Relaxed structures from a DFT study of H2O2 adsorbed on hydroxylated bixbyite Y2O3(111), with 3.1 bridging OH per nm²

They can include metastable forms and reference structures, such as a clean host or a free molecule. Learned potentials proposed many of the starting structures, and made any amorphous part.

A slab (H14O80Y48), relaxed in r2SCAN+rVV10 with the first 49 atoms held:
142
Lattice="14.9658 0 0 -7.4829 12.9608 0 0 0 28" pbc="T T F"
H -1.825 3.313 5.002
H 5.525 9.718 5.001
H -3.696 12.884 5
H 0.259 6.599 5.153
H -1.896 9.438 5.152
H 1.629 9.884 5.155
O -1.912 3.443 5.949
O 5.454 9.578 5.948
O -3.539 12.895 5.947
O 0.044 6.606 6.089
O -1.782 9.615 6.089
O 1.737 9.692 6.09
O 3.625 6.319 6.573
O -3.821 6.657 6.573
O 0.195 12.936 6.573
O 10.947 0.073 6.771
O 9.253 3.142 6.771
O 2.075 3.438 6.77
O 5.58 3.372 6.772
O 7.615 6.438 6.772
O 9.425 9.44 6.77
Y -1.958 5.545 7.085
Y 3.656 8.487 7.086
Y -1.699 11.879 7.085
Y 3.739 2.058 7.239
Y 7.326 2.067 7.162
Y 11.31 2.204 7.24
Y 9.509 5.306 7.162
Y 5.612 5.577 7.162
Y 7.397 8.688 7.24
Y 1.765 5.472 7.426
Y -0.001 8.637 7.362
Y -3.624 8.691 7.426
Y 1.857 11.748 7.427
Y 0.221 2.395 7.503
Y -5.519 11.567 7.505
Y 5.295 11.95 7.504
O 1.839 0.818 7.775
O 13.335 1.179 7.775
O 7.274 10.954 7.776
O 5.481 0.798 8.087
O 11.531 4.343 8.086
O -0.264 4.528 8.118
O 5.435 7.81 8.087
O 3.69 10.464 8.118
O -3.429 10.92 8.118
O -1.657 7.545 8.301
O 1.773 7.75 8.301
O -0.12 10.617 8.302
O 7.569 2.314 9.309
O 5.696 5.241 9.313
O 9.171 5.395 9.309
O 11.023 1.925 9.476
O 3.641 2.45 9.483
O 7.78 8.578 9.479
O 2.048 5.159 9.646
O -4.037 8.605 9.644
O 1.989 12.15 9.642
O 0.228 2.147 9.73
O -5.736 11.684 9.733
O 5.505 12.08 9.731
Y 2.101 0.947 10.111
Y 13.094 1.342 10.109
Y 7.254 10.663 10.106
Y 5.613 1.345 10.19
Y 10.991 4.187 10.189
Y 5.834 7.418 10.193
Y 0.002 4.324 10.32
Y -3.741 10.789 10.323
Y 3.732 10.803 10.319
Y 7.481 4.316 10.362
Y 9.128 1.214 10.489
Y 3.971 4.449 10.505
Y 1.875 7.301 10.534
Y 9.349 7.294 10.487
Y -2.095 7.68 10.542
Y 0.22 10.937 10.534
O -0.215 6.486 10.918
O 1.972 9.529 10.913
O -1.754 9.904 10.912
O 4.024 0.022 11.007
O 12.927 3.466 11.004
O 5.49 9.46 11.003
O 7.183 0.061 11.189
O 11.322 6.188 11.185
O 3.938 6.709 11.2
O 5.784 3.232 11.404
O 9.271 3.388 11.394
O 7.384 6.326 11.401
O 13.184 0.859 12.346
O 1.642 1.106 12.348
O 7.62 10.981 12.345
O 0.275 4.1 12.51
O -4.051 10.657 12.528
O 3.782 11.131 12.523
O 9.535 0.819 12.587
O 3.451 4.301 12.622
O 9.487 7.835 12.586
O 1.644 7.489 12.859
O -1.828 7.8 12.861
O 0.191 10.645 12.851
Y -1.76 3.147 13.209
Y -0.196 6.217 13.173
Y 2.172 9.69 13.155
Y 5.646 9.869 13.194
Y -1.979 10.009 13.152
Y -3.869 12.899 13.214
Y -7.481 12.958 13.288
Y -3.725 6.575 13.423
Y 0.083 12.9 13.424
Y 9.359 3.047 13.547
Y 3.553 6.422 13.452
Y 7.672 6.571 13.544
Y 11.322 0.141 13.572
Y 1.938 3.078 13.576
Y 5.459 3.308 13.559
Y 9.183 9.724 13.573
O 7.353 2.178 13.926
O -2.063 5.184 13.86
O 9.412 5.259 13.917
O 4.019 8.596 13.931
O -1.951 12.145 13.869
O 5.768 5.466 14.016
O 3.807 1.964 14.092
O 11.355 2.305 14.091
O 7.28 8.671 14.072
O -0.049 2.023 14.558
O 1.69 5.224 14.627
O 5.749 11.893 14.556
O -5.698 11.979 14.558
O -3.901 8.727 14.694
O 2.033 11.935 14.68
H 5.069 6.031 15.415
H -0.271 2.056 15.492
H 4.374 8.195 15.482
H 5.852 11.68 15.487
H -5.577 12.17 15.492
H 1.843 5.426 15.555
H -3.749 8.738 15.643
H 1.972 11.791 15.628
O 4.213 6.348 15.85
O 4.525 7.683 16.338

A slab (H14O80Y48), relaxed in r2SCAN+rVV10 with the first 49 atoms held:
142
Lattice="14.9658 0 0 -7.4829 12.9608 0 0 0 28" pbc="T T F"
H -1.825 3.313 5.002
H 5.525 9.718 5.001
H -3.696 12.884 5
H 0.259 6.599 5.153
H -1.896 9.438 5.152
H 1.629 9.884 5.155
O -1.912 3.443 5.949
O 5.454 9.578 5.948
O -3.539 12.895 5.947
O 0.044 6.606 6.089
O -1.782 9.615 6.089
O 1.737 9.692 6.09
O 3.625 6.319 6.573
O -3.821 6.657 6.573
O 0.195 12.936 6.573
O 10.947 0.073 6.771
O 9.253 3.142 6.771
O 2.075 3.438 6.77
O 5.58 3.372 6.772
O 7.615 6.438 6.772
O 9.425 9.44 6.77
Y -1.958 5.545 7.085
Y 3.656 8.487 7.086
Y -1.699 11.879 7.085
Y 3.739 2.058 7.239
Y 7.326 2.067 7.162
Y 11.31 2.204 7.24
Y 9.509 5.306 7.162
Y 5.612 5.577 7.162
Y 7.397 8.688 7.24
Y 1.765 5.472 7.426
Y -0.001 8.637 7.362
Y -3.624 8.691 7.426
Y 1.857 11.748 7.427
Y 0.221 2.395 7.503
Y -5.519 11.567 7.505
Y 5.295 11.95 7.504
O 1.839 0.818 7.775
O 13.335 1.179 7.775
O 7.274 10.954 7.776
O 5.481 0.798 8.087
O 11.531 4.343 8.086
O -0.264 4.528 8.118
O 5.435 7.81 8.087
O 3.69 10.464 8.118
O -3.429 10.92 8.118
O -1.657 7.545 8.301
O 1.773 7.75 8.301
O -0.12 10.617 8.302
O 7.581 2.302 9.322
O 5.71 5.236 9.309
O 9.171 5.385 9.313
O 11.015 1.921 9.492
O 3.645 2.445 9.478
O 7.784 8.575 9.477
O 2.045 5.163 9.634
O -4.044 8.602 9.642
O 1.986 12.154 9.65
O 0.231 2.15 9.732
O -5.736 11.687 9.731
O 5.512 12.079 9.725
Y 2.1 0.947 10.111
Y 13.091 1.337 10.116
Y 7.254 10.663 10.107
Y 5.626 1.33 10.198
Y 10.986 4.174 10.191
Y 5.842 7.421 10.19
Y 0.006 4.328 10.312
Y -3.744 10.791 10.32
Y 3.736 10.803 10.321
Y 7.49 4.311 10.369
Y 9.12 1.202 10.538
Y 3.963 4.45 10.461
Y 1.872 7.313 10.535
Y 9.346 7.289 10.492
Y -2.109 7.679 10.53
Y 0.218 10.925 10.532
O -0.222 6.494 10.903
O 1.975 9.532 10.909
O -1.765 9.898 10.907
O 4.023 0.025 11.01
O 12.939 3.477 10.989
O 5.5 9.457 11.001
O 7.188 0.044 11.212
O 11.312 6.18 11.189
O 3.936 6.709 11.173
O 5.786 3.229 11.407
O 9.271 3.383 11.436
O 7.391 6.325 11.402
O 13.187 0.861 12.348
O 1.637 1.109 12.348
O 7.627 10.979 12.347
O 0.285 4.137 12.515
O -4.063 10.667 12.521
O 3.819 11.169 12.498
O 3.409 4.3 12.565
O 9.481 7.832 12.594
O 9.479 0.839 12.673
O -1.846 7.793 12.842
O 1.635 7.475 12.86
O 0.167 10.598 12.858
Y -0.206 6.251 13.141
Y -1.726 3.156 13.186
Y 2.214 9.682 13.178
Y 5.64 9.872 13.203
Y -2.013 9.991 13.152
Y -3.867 12.907 13.216
Y 7.474 12.956 13.286
Y 3.627 6.47 13.412
Y -3.729 6.571 13.422
Y 5.313 3.433 13.505
Y 0.13 12.722 13.497
Y 11.281 0.121 13.642
Y 1.921 3.08 13.569
Y 9.44 3.055 13.604
Y 7.647 6.578 13.551
Y 9.177 9.729 13.572
O 4.036 8.577 13.843
O -2.055 5.195 13.867
O 5.673 5.552 13.92
O -1.957 12.129 13.875
O 7.255 2.368 14.026
O 9.404 5.264 13.96
O 3.786 1.986 14.098
O 11.422 2.345 14.055
O 7.29 8.675 14.096
O -0.036 2.036 14.559
O 2.211 11.578 14.599
O 5.758 11.909 14.573
O -5.691 11.983 14.559
O 1.887 5.208 14.698
O -3.871 8.749 14.679
H 7.319 1.894 14.893
H 1.808 11.839 15.437
O 9.369 1.282 15.505
H -0.285 2.053 15.487
H 5.843 11.672 15.501
H -5.571 12.179 15.492
H 1.797 5.339 15.645
H -3.716 8.769 15.627
O 8.08 0.571 15.711
H 9.594 1.528 16.41

A slab (H14O80Y48), relaxed in r2SCAN+rVV10 with the first 49 atoms held:
142
Lattice="14.9658 0 0 -7.4829 12.9608 0 0 0 28" pbc="T T F"
H -1.825 3.313 5.002
H 5.525 9.718 5.001
H -3.696 12.884 5
H 0.259 6.599 5.153
H -1.896 9.438 5.152
H 1.629 9.884 5.155
O -1.912 3.443 5.949
O 5.454 9.578 5.948
O -3.539 12.895 5.947
O 0.044 6.606 6.089
O -1.782 9.615 6.089
O 1.737 9.692 6.09
O 3.625 6.319 6.573
O -3.821 6.657 6.573
O 0.195 12.936 6.573
O 10.947 0.073 6.771
O 9.253 3.142 6.771
O 2.075 3.438 6.77
O 5.58 3.372 6.772
O 7.615 6.438 6.772
O 9.425 9.44 6.77
Y -1.958 5.545 7.085
Y 3.656 8.487 7.086
Y -1.699 11.879 7.085
Y 3.739 2.058 7.239
Y 7.326 2.067 7.162
Y 11.31 2.204 7.24
Y 9.509 5.306 7.162
Y 5.612 5.577 7.162
Y 7.397 8.688 7.24
Y 1.765 5.472 7.426
Y -0.001 8.637 7.362
Y -3.624 8.691 7.426
Y 1.857 11.748 7.427
Y 0.221 2.395 7.503
Y -5.519 11.567 7.505
Y 5.295 11.95 7.504
O 1.839 0.818 7.775
O 13.335 1.179 7.775
O 7.274 10.954 7.776
O 5.481 0.798 8.087
O 11.531 4.343 8.086
O -0.264 4.528 8.118
O 5.435 7.81 8.087
O 3.69 10.464 8.118
O -3.429 10.92 8.118
O -1.657 7.545 8.301
O 1.773 7.75 8.301
O -0.12 10.617 8.302
O 7.569 2.321 9.301
O 5.702 5.238 9.3
O 9.157 5.385 9.296
O 11.034 1.929 9.473
O 3.636 2.431 9.476
O 7.77 8.586 9.47
O 2.035 5.146 9.644
O -4.045 8.603 9.644
O 2.004 12.157 9.64
O 0.23 2.165 9.746
O -5.723 11.672 9.746
O 5.504 12.088 9.743
Y 2.103 0.938 10.121
Y 13.099 1.341 10.091
Y 7.253 10.665 10.112
Y 5.615 1.336 10.186
Y 10.973 4.184 10.177
Y 5.827 7.423 10.187
Y 3.722 10.799 10.347
Y 7.468 4.315 10.358
Y 0.01 4.357 10.352
Y 9.317 7.291 10.448
Y -3.717 10.771 10.363
Y 9.127 1.221 10.474
Y 3.973 4.432 10.473
Y 1.894 7.287 10.517
Y -2.128 7.666 10.528
Y 0.247 10.948 10.53
O -0.223 6.525 10.939
O 1.975 9.503 10.904
O -1.704 9.871 10.931
O 4.032 0.005 11.029
O 12.927 3.482 11.015
O 5.484 9.469 11.01
O 7.197 0.091 11.171
O 11.262 6.16 11.181
O 3.963 6.676 11.166
O 5.778 3.224 11.386
O 9.264 3.398 11.386
O 7.374 6.33 11.386
O 7.621 10.985 12.348
O 13.204 0.899 12.36
O 1.632 1.115 12.351
O 9.427 7.854 12.54
O 9.56 0.866 12.569
O 0.205 4.2 12.609
O 3.424 4.26 12.564
O -3.993 10.607 12.587
O 3.735 11.136 12.579
O 1.706 7.389 12.778
O -2.006 7.715 12.793
O 0.282 10.755 12.796
Y -1.716 3.061 13.149
Y -0.175 6.439 13.222
Y 2.139 9.571 13.189
Y 5.604 9.86 13.217
Y -1.786 9.959 13.195
Y -3.826 12.854 13.236
Y -7.461 12.942 13.293
Y 3.67 6.402 13.414
Y 11.073 6.656 13.382
Y 0.104 12.94 13.419
Y 9.35 3.059 13.529
Y 5.438 3.311 13.537
Y 7.596 6.576 13.541
Y 11.297 0.154 13.595
Y 1.95 3.092 13.579
Y 9.168 9.725 13.584
O 4.03 8.537 13.845
O 7.349 2.218 13.911
O 9.359 5.268 13.923
O 5.707 5.47 13.923
O -1.902 12.116 13.896
O 3.801 1.948 14.097
O 11.388 2.374 14.093
O 7.258 8.672 14.082
O -2.125 5.18 14.162
O -0.047 2.017 14.566
O -0.389 8.461 14.553
O 5.746 11.917 14.568
O -5.694 11.974 14.569
O 1.975 5.203 14.725
O -4.201 8.516 14.809
O 1.991 12.265 14.819
H -2.39 4.915 15.05
O 0.856 8.949 15.21
H -0.29 2.009 15.496
H 5.852 11.704 15.498
H -5.57 12.168 15.502
H 1.894 5.401 15.662
H -3.909 8.562 15.721
H 0.511 9.647 15.778
H 1.939 12.147 15.77
